Relaxed surfaces of Fe7Ge (I4/mmm)

Miller indices refer to the conventional cell with roughly a = 3.6 Å, c = 14.9 Å. A slab's termination, or an adsorbate's site, needn't be the most stable one. Unless it was free, the lattice is the bulk crystal's, which may come from another functional.

A (001) slab (14 Fe and 2 Ge atoms, net moment 37.8 μB), relaxed in r2SCAN with the first 8 atoms held:
16
Lattice="3.5243 0 0 0 3.5243 0 0 0 27.8508" pbc="T T F"
Fe 0 0 10.946
Fe 1.762 1.762 11.014
Fe 1.762 0 12.961
Fe 0 1.762 12.961
Ge 0 0 14.89
Fe 1.762 1.762 14.89
Fe 1.762 0 16.819
Fe 0 1.762 16.819
Fe 0 0 7.097
Ge 1.762 1.762 7.057
Fe 1.762 0 9.012
Fe 0 1.762 9.012
Fe 0 0 18.817
Fe 1.762 1.762 18.775
Fe 1.762 0 20.708
Fe 0 1.762 20.708

A (116) slab (84 Fe and 12 Ge atoms, net moment 230.2 μB), relaxed in r2SCAN with the first 36 atoms held:
96
Lattice="4.9841 0 0 0 21.6372 0 0 0 24.9477" pbc="T T F"
Fe 0 7.374 10.673
Ge 2.492 7.374 10.673
Fe 0 18.193 10.673
Ge 2.492 18.193 10.673
Fe 1.246 9.63 11.105
Fe 3.738 9.63 11.105
Fe 1.246 20.448 11.105
Fe 3.738 20.448 11.105
Fe 2.492 1.079 11.55
Fe 2.492 11.898 11.55
Fe 0 1.129 11.597
Fe 0 11.947 11.597
Fe 1.246 3.397 12.042
Fe 3.738 3.397 12.042
Fe 1.246 14.216 12.042
Fe 3.738 14.216 12.042
Ge 0 5.652 12.474
Fe 2.492 5.652 12.474
Ge 0 16.471 12.474
Fe 2.492 16.471 12.474
Fe 1.246 7.908 12.906
Fe 3.738 7.908 12.906
Fe 1.246 18.726 12.906
Fe 3.738 18.726 12.906
Fe 0 10.176 13.351
Fe 2.492 10.225 13.398
Fe 0 20.995 13.351
Fe 2.492 21.044 13.398
Fe 1.246 1.675 13.843
Fe 3.738 1.675 13.843
Fe 1.246 12.493 13.843
Fe 3.738 12.493 13.843
Fe 0 3.93 14.275
Ge 2.492 3.93 14.275
Fe 0 14.749 14.275
Ge 2.492 14.749 14.275
Ge 2.492 0.255 6.937
Fe 0 0.108 7.241
Fe 1.245 2.336 7.614
Fe 3.739 2.336 7.614
Fe 1.265 13.168 7.655
Fe 3.719 13.168 7.655
Fe 2.492 15.415 7.87
Fe 2.492 4.59 7.969
Fe 0 4.553 8.103
Fe 0 15.31 8.193
Fe 1.233 6.852 8.495
Fe 3.751 6.852 8.495
Fe 1.25 17.597 8.497
Fe 3.734 17.597 8.497
Ge 0 9.161 8.62
Fe 2.492 19.996 8.663
Ge 0 19.828 8.761
Fe 2.492 9.121 8.878
Fe 1.251 0.494 9.317
Fe 3.733 0.494 9.317
Fe 1.256 11.31 9.311
Fe 3.728 11.31 9.311
Fe 0 2.789 9.818
Fe 2.492 2.853 9.797
Fe 0 13.545 9.838
Fe 2.492 13.685 9.774
Fe 1.25 5.127 10.256
Fe 3.734 5.127 10.256
Fe 1.252 15.931 10.275
Fe 3.732 15.931 10.275
Fe 1.252 6.192 14.673
Fe 3.732 6.192 14.673
Fe 1.25 16.996 14.691
Fe 3.734 16.996 14.691
Fe 0 8.578 15.11
Fe 0 19.335 15.129
Fe 2.492 8.439 15.174
Fe 2.492 19.27 15.151
Fe 1.256 10.813 15.637
Fe 3.728 10.813 15.637
Fe 1.251 21.629 15.631
Fe 3.733 21.629 15.631
Fe 2.492 13.002 16.07
Ge 0 2.295 16.187
Fe 2.492 2.127 16.285
Ge 0 12.962 16.328
Fe 1.25 4.526 16.451
Fe 3.734 4.526 16.451
Fe 1.233 15.271 16.453
Fe 3.751 15.271 16.453
Fe 0 6.813 16.755
Fe 0 17.57 16.845
Fe 2.492 17.533 16.979
Fe 2.492 6.708 17.078
Fe 1.265 8.956 17.293
Fe 3.719 8.956 17.293
Fe 1.245 19.787 17.334
Fe 3.739 19.787 17.334
Fe 0 0.378 17.707
Ge 2.492 0.231 18.011
